Relaxed surfaces of Au7Cu23Tl2 (I4/mmm)

Miller indices refer to the conventional cell with roughly a = 3.7 Å, c = 65.9 Å. A slab's termination, or an adsorbate's site, needn't be the most stable one. Unless it was free, the lattice is the bulk crystal's, which may come from another functional.

A (116) slab (35 Au, 115 Cu and 10 Tl atoms), relaxed in r2SCAN with the first 53 atoms held:
160
Lattice="5.2422 0 0 0 33.7775 0 0 0 26.4849" pbc="T T F"
Cu 0 18.473 11.454
Au 2.621 18.514 11.463
Cu 1.311 24.311 11.503
Cu 3.932 24.311 11.503
Au 0 30.116 11.546
Cu 2.621 30.116 11.546
Cu 1.311 2.144 11.588
Cu 3.932 2.144 11.588
Au 2.621 7.941 11.628
Cu 0 7.982 11.638
Cu 1.311 16.372 12.298
Cu 3.932 16.372 12.298
Cu 0 22.168 12.338
Au 2.621 22.175 12.34
Au 0 0.005 12.423
Cu 2.621 0.008 12.424
Cu 1.311 27.977 12.381
Cu 3.932 27.977 12.381
Cu 1.311 5.812 12.466
Cu 3.932 5.812 12.466
Tl 2.621 11.865 12.567
Tl 0 13.98 13.073
Cu 1.311 20.033 13.175
Cu 3.932 20.033 13.175
Cu 0 25.837 13.216
Au 2.621 25.84 13.217
Au 0 3.67 13.3
Cu 2.621 3.677 13.302
Cu 1.311 9.473 13.342
Cu 3.932 9.473 13.342
Cu 1.311 31.645 13.259
Cu 3.932 31.645 13.259
Au 0 17.904 14.012
Cu 2.621 17.863 14.003
Cu 1.311 1.534 14.137
Cu 3.932 1.534 14.137
Cu 1.311 23.701 14.053
Cu 3.932 23.701 14.053
Cu 0 29.506 14.095
Au 2.621 29.506 14.095
Au 0 7.331 14.177
Cu 2.621 7.372 14.187
Cu 1.311 15.762 14.847
Cu 3.932 15.762 14.847
Au 0 21.565 14.889
Cu 2.621 21.558 14.887
Cu 1.311 27.367 14.93
Cu 3.932 27.367 14.93
Cu 1.311 5.202 15.015
Cu 3.932 5.202 15.015
Cu 0 33.176 14.973
Au 2.621 33.173 14.972
Tl 0 11.255 15.116
Cu 0 23.349 7.334
Au 2.621 23.38 7.277
Au 0 1.218 7.354
Cu 2.621 1.191 7.413
Cu 1.399 17.428 7.515
Cu 3.843 17.428 7.515
Cu 1.23 29.137 7.482
Cu 4.012 29.137 7.482
Cu 1.392 6.938 7.574
Cu 3.85 6.938 7.574
Tl 2.621 13.029 7.672
Tl 0 15.073 7.89
Au 2.621 27.024 8.033
Au 0 4.83 8.113
Cu 1.354 21.27 8.129
Cu 3.888 21.27 8.129
Cu 0 27.079 8.115
Cu 2.621 4.884 8.199
Cu 1.272 32.888 8.192
Cu 3.97 32.888 8.192
Cu 1.388 10.704 8.502
Cu 3.854 10.704 8.502
Au 0 19.16 8.797
Cu 2.621 19.156 8.835
Cu 1.294 24.955 8.882
Cu 3.948 24.955 8.882
Cu 0 30.799 8.909
Au 2.621 30.788 8.889
Cu 1.328 2.774 8.977
Cu 3.915 2.774 8.977
Au 0 8.594 8.979
Cu 2.621 8.583 9.025
Au 0 22.801 9.825
Cu 2.621 22.809 9.812
Cu 0 0.641 9.892
Au 2.621 0.623 9.909
Cu 1.272 16.968 9.854
Cu 3.97 16.968 9.854
Cu 1.329 28.592 9.863
Cu 3.913 28.592 9.863
Cu 1.289 6.41 9.953
Cu 3.954 6.41 9.953
Tl 0 12.519 10.139
Tl 2.621 14.612 10.555
Cu 1.304 20.625 10.618
Cu 3.938 20.625 10.618
Cu 2.621 26.425 10.64
Cu 0 4.254 10.723
Au 0 26.437 10.666
Cu 1.31 32.239 10.703
Cu 3.932 32.239 10.703
Au 2.621 4.266 10.753
Cu 1.292 10.049 10.857
Cu 3.95 10.049 10.857
Tl 2.621 13.374 15.647
Cu 1.309 19.46 15.726
Cu 3.933 19.46 15.726
Au 0 25.242 15.766
Cu 2.621 25.254 15.794
Cu 1.311 31.047 15.816
Cu 3.931 31.047 15.816
Cu 0 3.087 15.878
Au 2.621 3.073 15.854
Cu 1.317 8.89 15.858
Cu 3.925 8.89 15.858
Cu 0 17.3 16.534
Au 2.621 17.324 16.509
Cu 1.33 23.093 16.571
Cu 3.912 23.093 16.571
Au 0 28.882 16.61
Cu 2.621 28.868 16.626
Cu 1.291 0.92 16.657
Cu 3.951 0.92 16.657
Cu 0 6.712 16.693
Au 2.621 6.699 16.672
Cu 1.286 15.21 17.351
Cu 3.957 15.21 17.351
Cu 0 20.898 17.525
Au 2.621 20.909 17.546
Cu 1.294 26.728 17.547
Cu 3.949 26.728 17.547
Cu 1.324 4.561 17.644
Cu 3.919 4.561 17.644
Au 0 32.498 17.63
Cu 2.621 32.489 17.608
Tl 2.621 10.649 17.772
Tl 0 12.824 18.093
Cu 1.275 18.816 18.249
Cu 3.968 18.816 18.249
Cu 1.272 8.24 18.289
Cu 3.97 8.24 18.289
Cu 0 24.608 18.318
Cu 1.351 30.397 18.323
Cu 3.892 30.397 18.323
Cu 2.621 2.439 18.404
Au 2.621 24.666 18.405
Au 0 2.489 18.485
Cu 1.392 0.377 19.034
Cu 3.85 0.377 19.034
Cu 2.621 16.711 18.985
Cu 1.23 22.554 18.957
Cu 4.012 22.554 18.957
Au 0 16.708 19.08
Cu 0 28.316 19.105
Au 0 6.163 19.238
Cu 2.621 6.198 19.174
Au 2.621 28.288 19.165

A (114) slab (28 Au, 92 Cu and 8 Tl atoms), relaxed in r2SCAN:
128
Lattice="5.2422 0 0 2.6211 33.2651 0 0 0 24.5433" pbc="T T F"
Au 2.625 25.064 7.327
Cu 5.246 25.038 7.421
Cu 1.391 1.043 7.489
Cu 3.853 1.043 7.489
Au 2.625 10.739 7.563
Cu 5.248 10.732 7.672
Au 2.622 28.714 7.832
Cu 5.243 28.701 7.916
Cu 1.399 4.877 8.03
Cu 3.847 4.877 8.03
Cu 3.878 19.186 7.979
Cu 6.659 19.155 8.031
Au 2.622 32.264 8.239
Cu 5.243 32.327 8.342
Tl 2.62 14.669 8.401
Cu 3.894 23.053 8.367
Cu 6.601 23.055 8.369
Cu 1.347 8.683 8.519
Cu 3.9 8.683 8.518
Tl 5.224 16.839 8.546
Au 5.243 2.824 8.731
Cu 2.622 2.818 8.759
Cu 3.943 26.72 8.84
Cu 6.544 26.72 8.841
Cu 1.337 12.33 9.221
Cu 3.923 12.333 9.201
Cu 2.629 20.989 9.202
Au 5.251 20.997 9.158
Cu 2.624 6.635 9.339
Au 5.245 6.618 9.304
Cu 3.94 30.337 9.366
Cu 6.546 30.337 9.366
Cu 1.291 0.739 9.912
Cu 3.953 0.739 9.912
Cu 2.622 24.709 9.939
Au 5.242 24.695 9.975
Cu 2.621 10.293 10.129
Au 5.243 10.277 10.19
Cu 3.917 18.904 10.346
Cu 1.293 4.492 10.442
Cu 3.952 4.493 10.442
Cu 6.482 18.884 10.394
Cu 2.621 28.325 10.483
Au 5.242 28.324 10.503
Tl 5.244 14.281 10.833
Cu 3.931 22.603 10.887
Cu 6.548 22.605 10.888
Cu 2.621 31.963 10.931
Cu 1.312 8.174 11.05
Cu 3.938 8.172 11.048
Au 5.243 31.973 10.967
Tl 2.616 16.525 11.186
Au 2.622 2.43 11.417
Cu 5.243 2.429 11.407
Cu 3.922 26.311 11.535
Cu 6.561 26.311 11.535
Cu 3.898 11.952 11.712
Cu 1.308 11.941 11.752
Cu 5.228 20.566 11.819
Au 2.609 20.568 11.875
Au 2.623 6.132 12.015
Cu 5.244 6.145 11.982
Cu 3.927 29.974 12.051
Cu 6.556 29.974 12.051
Cu 1.315 0.4 12.492
Cu 3.928 0.4 12.492
Au 2.62 24.242 12.528
Cu 5.24 24.228 12.561
Au 2.633 9.805 12.669
Cu 5.256 9.808 12.725
Cu 3.934 18.433 12.791
Cu 6.586 18.422 12.832
Cu 1.32 4.063 13.008
Cu 3.923 4.063 13.009
Au 2.62 27.944 13.126
Cu 5.241 27.945 13.136
Tl 2.627 13.849 13.358
Cu 3.93 22.2 13.494
Cu 6.547 22.202 13.495
Au 2.621 31.666 13.576
Cu 5.242 31.676 13.612
Cu 1.311 7.771 13.657
Cu 3.937 7.769 13.655
Tl 5.241 16.093 13.71
Au 5.242 2.049 14.04
Cu 2.621 2.049 14.06
Cu 4.003 11.49 14.149
Cu 3.949 25.881 14.102
Cu 6.533 25.881 14.102
Cu 1.325 11.469 14.198
Cu 2.621 20.081 14.414
Au 5.241 20.096 14.354
Cu 2.621 5.665 14.604
Au 5.242 5.678 14.568
Cu 3.951 29.635 14.632
Cu 6.532 29.635 14.632
Cu 1.302 0.037 15.177
Cu 3.939 0.037 15.178
Cu 2.618 23.738 15.205
Au 5.24 23.756 15.239
Cu 2.613 9.385 15.341
Cu 3.906 18.044 15.322
Cu 6.562 18.041 15.342
Au 5.233 9.377 15.385
Cu 1.299 3.654 15.703
Cu 3.94 3.654 15.703
Cu 2.62 27.556 15.785
Au 5.241 27.55 15.812
Tl 5.261 13.534 15.997
Cu 3.895 21.691 16.025
Cu 6.584 21.69 16.025
Tl 2.622 15.705 16.143
Cu 1.348 7.321 16.176
Cu 3.884 7.319 16.174
Cu 2.621 31.311 16.201
Au 5.242 31.375 16.304
Cu 3.825 11.219 16.513
Cu 3.843 25.497 16.513
Cu 6.637 25.497 16.513
Cu 5.241 1.673 16.627
Cu 1.364 11.188 16.564
Au 2.62 1.66 16.711
Cu 5.237 19.642 16.872
Au 2.617 19.634 16.98
Cu 5.239 5.336 17.122
Cu 3.852 29.331 17.054
Cu 6.631 29.331 17.054
Au 2.618 5.309 17.217
